Relaxed structures from a DFT study of cyclo[C(CH2CH3)CH2CH2CH2CH2] adsorbed on Ru(10-15)

They can include metastable forms and reference structures, such as a clean host or a free molecule. Learned potentials proposed many of the starting structures, and made any amorphous part.

A slab (C7H13Ru80), relaxed in rev-vdW-DF2 with the first 40 atoms held:
100
Lattice="12.5651 0 0 -1.1695 10.7792 0 0 0 25" pbc="T T F"
Ru 6.883 0.747 6
Ru 6.591 3.442 6
Ru 6.299 6.136 6
Ru 6.006 8.831 6
Ru 0.308 0.034 6.134
Ru 0.016 2.728 6.134
Ru -0.276 5.423 6.134
Ru -0.569 8.118 6.134
Ru 4.544 1.856 6.803
Ru 4.252 4.551 6.803
Ru 3.96 7.246 6.803
Ru 3.667 9.941 6.803
Ru 10.535 1.143 6.937
Ru 10.242 3.838 6.937
Ru 9.95 6.533 6.937
Ru 9.657 9.227 6.937
Ru 2.498 0.271 7.607
Ru 2.205 2.966 7.607
Ru 1.913 5.661 7.607
Ru 1.621 8.355 7.607
Ru 8.196 2.252 7.741
Ru 7.903 4.947 7.741
Ru 7.611 7.642 7.741
Ru 7.318 10.337 7.741
Ru 0.159 1.381 8.411
Ru -0.134 4.075 8.411
Ru -0.426 6.77 8.411
Ru -0.718 9.465 8.411
Ru 6.149 0.667 8.544
Ru 5.857 3.362 8.544
Ru 5.564 6.057 8.544
Ru 5.272 8.752 8.544
Ru 10.385 2.49 9.214
Ru 10.092 5.185 9.214
Ru 9.8 7.88 9.214
Ru 9.508 10.574 9.214
Ru 3.81 1.777 9.348
Ru 3.518 4.471 9.348
Ru 3.225 7.166 9.348
Ru 2.933 9.861 9.348
Ru 8.348 0.907 10.01
Ru 8.053 3.599 10.016
Ru 7.766 6.298 10.02
Ru 7.47 8.99 10.009
Ru 1.768 0.192 10.114
Ru 1.473 2.883 10.113
Ru 1.181 5.585 10.113
Ru 0.89 8.276 10.114
Ru 6.006 2.021 10.787
Ru 5.692 4.707 10.802
Ru 5.42 7.405 10.788
Ru 5.122 10.098 10.791
Ru 11.969 1.299 10.935
Ru 11.672 3.993 10.935
Ru 11.381 6.689 10.936
Ru 11.093 9.383 10.934
Ru 3.924 0.424 11.647
Ru 3.62 3.123 11.623
Ru 3.333 5.806 11.623
Ru 9.627 2.407 11.746
Ru 9.333 5.101 11.74
Ru 9.047 7.803 11.743
Ru 3.049 8.508 11.652
Ru 8.749 10.492 11.746
Ru 1.574 1.532 12.329
Ru 1.276 4.228 12.317
Ru 0.989 6.921 12.328
Ru 0.704 9.619 12.326
Ru 7.551 0.822 12.468
Ru 7.266 3.501 12.47
Ru 6.979 6.22 12.467
Ru 6.673 8.914 12.464
Ru 11.887 2.655 13.082
Ru 11.596 5.347 13.083
Ru 11.301 8.044 13.08
Ru 11.007 10.736 13.08
Ru 5.316 1.914 13.22
Ru 4.713 7.358 13.226
Ru 4.445 10.029 13.225
Ru 5.004 4.638 13.313
H 3.458 4.372 14.394
H 7.723 6.314 14.671
H 5.294 7.078 15.243
H 5.233 1.93 15.273
C 5.417 4.885 15.386
C 3.94 4.57 15.454
H 7.112 3.475 15.663
C 7.348 6.531 15.697
H 3.313 5.409 15.795
C 5.854 6.274 15.812
H 2.957 2.631 15.891
H 7.601 7.578 15.917
C 6.15 3.752 16.121
C 5.153 2.593 16.183
C 3.779 3.266 16.254
H 7.92 5.877 16.372
H 5.527 6.453 16.859
H 5.343 1.896 17.012
H 6.368 4.088 17.156
H 3.559 3.531 17.302

A slab (C7H13Ru80), relaxed in rev-vdW-DF2 with the first 40 atoms held:
100
Lattice="12.5651 0 0 -1.1695 10.7792 0 0 0 25" pbc="T T F"
Ru 6.883 0.747 6
Ru 6.591 3.442 6
Ru 6.299 6.136 6
Ru 6.006 8.831 6
Ru 0.308 0.034 6.134
Ru 0.016 2.728 6.134
Ru -0.276 5.423 6.134
Ru -0.569 8.118 6.134
Ru 4.544 1.856 6.803
Ru 4.252 4.551 6.803
Ru 3.96 7.246 6.803
Ru 3.667 9.941 6.803
Ru 10.535 1.143 6.937
Ru 10.242 3.838 6.937
Ru 9.95 6.533 6.937
Ru 9.657 9.227 6.937
Ru 2.498 0.271 7.607
Ru 2.205 2.966 7.607
Ru 1.913 5.661 7.607
Ru 1.621 8.355 7.607
Ru 8.196 2.252 7.741
Ru 7.903 4.947 7.741
Ru 7.611 7.642 7.741
Ru 7.318 10.337 7.741
Ru 0.159 1.381 8.411
Ru -0.134 4.075 8.411
Ru -0.426 6.77 8.411
Ru -0.718 9.465 8.411
Ru 6.149 0.667 8.544
Ru 5.857 3.362 8.544
Ru 5.564 6.057 8.544
Ru 5.272 8.752 8.544
Ru 10.385 2.49 9.214
Ru 10.092 5.185 9.214
Ru 9.8 7.88 9.214
Ru 9.508 10.574 9.214
Ru 3.81 1.777 9.348
Ru 3.518 4.471 9.348
Ru 3.225 7.166 9.348
Ru 2.933 9.861 9.348
Ru 8.345 0.907 10.005
Ru 8.054 3.601 10.004
Ru 7.762 6.296 10.005
Ru 7.469 8.986 10.007
Ru 1.768 0.195 10.119
Ru 1.469 2.885 10.116
Ru 1.184 5.576 10.119
Ru 0.894 8.277 10.111
Ru 6.004 2.016 10.792
Ru 5.71 4.709 10.792
Ru 5.419 7.407 10.793
Ru 5.127 10.1 10.795
Ru 11.389 6.692 10.928
Ru 11.093 9.389 10.944
Ru 11.976 1.304 10.968
Ru 11.689 3.982 10.96
Ru 3.928 0.425 11.644
Ru 3.635 3.122 11.649
Ru 3.345 5.818 11.643
Ru 3.057 8.51 11.642
Ru 9.624 2.406 11.734
Ru 9.336 5.106 11.725
Ru 9.042 7.793 11.734
Ru 8.752 10.492 11.703
Ru 1.605 1.51 12.324
Ru 1.32 4.254 12.32
Ru 0.994 6.926 12.32
Ru 0.705 9.619 12.326
Ru 7.548 0.824 12.47
Ru 7.261 3.515 12.468
Ru 6.965 6.21 12.47
Ru 6.671 8.904 12.472
Ru 11.602 5.389 13.079
Ru 11.318 8.036 13.075
Ru 11.04 10.707 13.122
Ru 5.325 1.943 13.228
Ru 11.88 2.658 13.187
Ru 5.031 4.638 13.229
Ru 4.739 7.33 13.231
Ru 4.449 10.027 13.231
H 9.399 10.386 14.193
H 0.509 2.901 14.616
H 9.368 4.156 14.779
H 11.43 5.576 15.033
H 9.175 1.277 15.055
C 10.888 2.569 15.084
C 9.707 10.753 15.231
H 11.979 0.012 15.391
C 10.18 1.295 15.518
C -0.247 2.767 15.527
C 10.107 3.82 15.524
C 11.158 4.875 15.882
H 9.341 9.931 15.865
H 0.208 1.901 16.03
H 0.766 4.622 16.206
C -0.181 4.077 16.331
H 9.535 3.568 16.441
H 10.007 1.374 16.612
H 10.805 5.59 16.64
H -0.284 3.821 17.399

A slab (C7H13Ru80), relaxed in rev-vdW-DF2 with the first 40 atoms held:
100
Lattice="12.5651 0 0 -1.1695 10.7792 0 0 0 25" pbc="T T F"
Ru 6.883 0.747 6
Ru 6.591 3.442 6
Ru 6.299 6.136 6
Ru 6.006 8.831 6
Ru 0.308 0.034 6.134
Ru 0.016 2.728 6.134
Ru -0.276 5.423 6.134
Ru -0.569 8.118 6.134
Ru 4.544 1.856 6.803
Ru 4.252 4.551 6.803
Ru 3.96 7.246 6.803
Ru 3.667 9.941 6.803
Ru 10.535 1.143 6.937
Ru 10.242 3.838 6.937
Ru 9.95 6.533 6.937
Ru 9.657 9.227 6.937
Ru 2.498 0.271 7.607
Ru 2.205 2.966 7.607
Ru 1.913 5.661 7.607
Ru 1.621 8.355 7.607
Ru 8.196 2.252 7.741
Ru 7.903 4.947 7.741
Ru 7.611 7.642 7.741
Ru 7.318 10.337 7.741
Ru 0.159 1.381 8.411
Ru -0.134 4.075 8.411
Ru -0.426 6.77 8.411
Ru -0.718 9.465 8.411
Ru 6.149 0.667 8.544
Ru 5.857 3.362 8.544
Ru 5.564 6.057 8.544
Ru 5.272 8.752 8.544
Ru 10.385 2.49 9.214
Ru 10.092 5.185 9.214
Ru 9.8 7.88 9.214
Ru 9.508 10.574 9.214
Ru 3.81 1.777 9.348
Ru 3.518 4.471 9.348
Ru 3.225 7.166 9.348
Ru 2.933 9.861 9.348
Ru 8.343 0.904 10.014
Ru 8.052 3.6 10.019
Ru 7.76 6.296 10.01
Ru 7.473 8.989 10.004
Ru 1.769 0.188 10.113
Ru 1.471 2.887 10.107
Ru 1.183 5.581 10.111
Ru 0.891 8.277 10.111
Ru 5.999 2.011 10.794
Ru 5.712 4.71 10.788
Ru 5.415 7.399 10.784
Ru 5.123 10.108 10.782
Ru 11.968 1.296 10.931
Ru 11.675 3.994 10.929
Ru 11.385 6.69 10.932
Ru 11.095 9.384 10.931
Ru 3.64 3.119 11.632
Ru 3.928 0.439 11.65
Ru 9.625 2.409 11.743
Ru 9.33 5.101 11.746
Ru 3.34 5.812 11.65
Ru 9.046 7.797 11.741
Ru 3.047 8.507 11.656
Ru 8.751 10.492 11.742
Ru 1.58 1.536 12.32
Ru 1.278 4.231 12.319
Ru 0.995 6.922 12.325
Ru 0.7 9.615 12.325
Ru 7.575 0.806 12.464
Ru 7.282 3.517 12.462
Ru 6.974 6.226 12.457
Ru 6.668 8.903 12.463
Ru 11.879 2.656 13.074
Ru 11.593 5.346 13.076
Ru 11.303 8.044 13.077
Ru 11.006 10.735 13.076
Ru 4.735 7.346 13.208
Ru 4.441 9.989 13.207
Ru 5.298 1.923 13.346
Ru 4.993 4.657 13.269
H 2.592 1.587 14.581
H 6.045 1.069 14.774
H 7.766 3.697 14.757
H 5.859 5.217 14.906
C 4.95 3.085 15.226
H 3.01 4.038 15.173
C 2.64 1.963 15.622
C 5.84 4.284 15.59
C 5.727 1.861 15.651
C 3.505 3.211 15.717
C 7.258 3.738 15.749
H 1.61 2.18 15.941
H 7.892 1.65 16.061
H 3.018 1.133 16.241
H 5.141 1.169 16.273
C 7.05 2.321 16.284
H 7.895 4.368 16.387
H 5.459 4.739 16.524
H 3.547 3.538 16.777
H 6.916 2.342 17.378

A slab (C7H13Ru80), relaxed in rev-vdW-DF2 with the first 40 atoms held:
100
Lattice="12.5651 0 0 -1.1695 10.7792 0 0 0 25" pbc="T T F"
Ru 6.883 0.747 6
Ru 6.591 3.442 6
Ru 6.299 6.136 6
Ru 6.006 8.831 6
Ru 0.308 0.034 6.134
Ru 0.016 2.728 6.134
Ru -0.276 5.423 6.134
Ru -0.569 8.118 6.134
Ru 4.544 1.856 6.803
Ru 4.252 4.551 6.803
Ru 3.96 7.246 6.803
Ru 3.667 9.941 6.803
Ru 10.535 1.143 6.937
Ru 10.242 3.838 6.937
Ru 9.95 6.533 6.937
Ru 9.657 9.227 6.937
Ru 2.498 0.271 7.607
Ru 2.205 2.966 7.607
Ru 1.913 5.661 7.607
Ru 1.621 8.355 7.607
Ru 8.196 2.252 7.741
Ru 7.903 4.947 7.741
Ru 7.611 7.642 7.741
Ru 7.318 10.337 7.741
Ru 0.159 1.381 8.411
Ru -0.134 4.075 8.411
Ru -0.426 6.77 8.411
Ru -0.718 9.465 8.411
Ru 6.149 0.667 8.544
Ru 5.857 3.362 8.544
Ru 5.564 6.057 8.544
Ru 5.272 8.752 8.544
Ru 10.385 2.49 9.214
Ru 10.092 5.185 9.214
Ru 9.8 7.88 9.214
Ru 9.508 10.574 9.214
Ru 3.81 1.777 9.348
Ru 3.518 4.471 9.348
Ru 3.225 7.166 9.348
Ru 2.933 9.861 9.348
Ru 8.343 0.91 10.008
Ru 8.055 3.602 10.007
Ru 7.763 6.297 10.006
Ru 7.467 8.985 10.008
Ru 1.765 0.192 10.118
Ru 1.476 2.882 10.119
Ru 1.185 5.581 10.111
Ru 0.893 8.275 10.118
Ru 6.003 2.015 10.794
Ru 5.711 4.71 10.793
Ru 5.419 7.405 10.795
Ru 5.126 10.101 10.795
Ru 11.971 1.287 10.941
Ru 11.678 4.003 10.933
Ru 11.385 6.68 10.94
Ru 11.091 9.401 10.944
Ru 3.633 3.122 11.647
Ru 3.343 5.815 11.647
Ru 3.056 8.508 11.643
Ru 3.927 0.426 11.652
Ru 9.626 2.413 11.73
Ru 9.331 5.103 11.743
Ru 9.046 7.795 11.733
Ru 8.74 10.492 11.706
Ru 1.591 1.549 12.326
Ru 1.285 4.219 12.32
Ru 0.995 6.924 12.315
Ru 0.722 9.607 12.32
Ru 7.55 0.824 12.472
Ru 7.258 3.514 12.471
Ru 6.968 6.21 12.471
Ru 6.671 8.902 12.472
Ru 11.892 2.681 13.078
Ru 11.6 5.348 13.088
Ru 11.323 8.014 13.085
Ru 5.32 1.943 13.229
Ru 5.028 4.636 13.231
Ru 4.738 7.329 13.231
Ru 4.452 10.026 13.231
Ru 10.987 10.721 13.177
H 9.408 10.656 14.104
H 1.397 9.612 14.69
H 11.804 2.637 15.098
H -0.862 8.376 15.137
C 9.889 10.563 15.227
C 11.388 10.549 15.271
H 9.676 1.488 15.535
H 9.403 9.617 15.51
H 1.35 1.488 15.625
C -0.496 9.271 15.723
C 1.025 9.314 15.692
H 1.462 8.332 15.921
C 0.436 1.028 16.027
C 10.573 1.031 15.98
C 11.789 1.962 16.005
H 1.416 10.049 16.411
H 11.772 2.681 16.837
H -0.837 9.032 16.755
H 10.319 0.731 17.011
H 0.649 0.747 17.08

A slab (C7H13Ru80), relaxed in rev-vdW-DF2 with the first 40 atoms held:
100
Lattice="12.5651 0 0 -1.1695 10.7792 0 0 0 25" pbc="T T F"
Ru 6.883 0.747 6
Ru 6.591 3.442 6
Ru 6.299 6.136 6
Ru 6.006 8.831 6
Ru 0.308 0.034 6.134
Ru 0.016 2.728 6.134
Ru -0.276 5.423 6.134
Ru -0.569 8.118 6.134
Ru 4.544 1.856 6.803
Ru 4.252 4.551 6.803
Ru 3.96 7.246 6.803
Ru 3.667 9.941 6.803
Ru 10.535 1.143 6.937
Ru 10.242 3.838 6.937
Ru 9.95 6.533 6.937
Ru 9.657 9.227 6.937
Ru 2.498 0.271 7.607
Ru 2.205 2.966 7.607
Ru 1.913 5.661 7.607
Ru 1.621 8.355 7.607
Ru 8.196 2.252 7.741
Ru 7.903 4.947 7.741
Ru 7.611 7.642 7.741
Ru 7.318 10.337 7.741
Ru 0.159 1.381 8.411
Ru -0.134 4.075 8.411
Ru -0.426 6.77 8.411
Ru -0.718 9.465 8.411
Ru 6.149 0.667 8.544
Ru 5.857 3.362 8.544
Ru 5.564 6.057 8.544
Ru 5.272 8.752 8.544
Ru 10.385 2.49 9.214
Ru 10.092 5.185 9.214
Ru 9.8 7.88 9.214
Ru 9.508 10.574 9.214
Ru 3.81 1.777 9.348
Ru 3.518 4.471 9.348
Ru 3.225 7.166 9.348
Ru 2.933 9.861 9.348
Ru 8.35 0.906 10.009
Ru 8.053 3.599 10.002
Ru 7.762 6.294 10.006
Ru 7.469 8.994 10.005
Ru 1.768 0.188 10.113
Ru 1.477 2.887 10.118
Ru 1.177 5.578 10.114
Ru 0.891 8.272 10.119
Ru 6.006 2.016 10.795
Ru 5.712 4.711 10.792
Ru 5.416 7.405 10.793
Ru 5.127 10.101 10.792
Ru 11.97 1.303 10.934
Ru 11.098 9.384 10.936
Ru 11.681 4.008 10.962
Ru 11.393 6.683 10.953
Ru 3.928 0.426 11.645
Ru 3.638 3.117 11.642
Ru 3.341 5.817 11.649
Ru 3.049 8.511 11.647
Ru 9.629 2.413 11.73
Ru 9.338 5.111 11.728
Ru 9.038 7.803 11.714
Ru 8.748 10.49 11.743
Ru 1.581 1.536 12.322
Ru 1.331 4.198 12.321
Ru 1.019 6.943 12.317
Ru 0.698 9.613 12.326
Ru 7.552 0.821 12.471
Ru 7.258 3.517 12.469
Ru 6.963 6.213 12.468
Ru 6.672 8.905 12.469
Ru 11.899 2.606 13.087
Ru 11.288 8.063 13.095
Ru 11.011 10.748 13.079
Ru 5.325 1.942 13.23
Ru 5.031 4.636 13.228
Ru 11.617 5.385 13.181
Ru 4.739 7.333 13.23
Ru 4.444 10.026 13.229
H 0.203 4.996 14.599
H 9.388 7.396 14.749
H 10.675 2.806 14.806
H 8.876 4.438 14.773
H 11.156 7.816 15.047
C 10.673 5.685 15.072
C 10.287 7.126 15.334
C 9.678 4.607 15.511
C -0.525 5.246 15.521
C 10.535 3.368 15.774
H 0.075 6.021 16.02
H 0.148 3.236 16.174
C 11.866 3.928 16.29
H 10.07 2.636 16.451
H 9.187 4.916 16.454
C 10.057 7.5 16.809
H 9.869 8.579 16.9
H 9.182 6.97 17.211
H 11.772 4.169 17.363
H 10.931 7.249 17.428
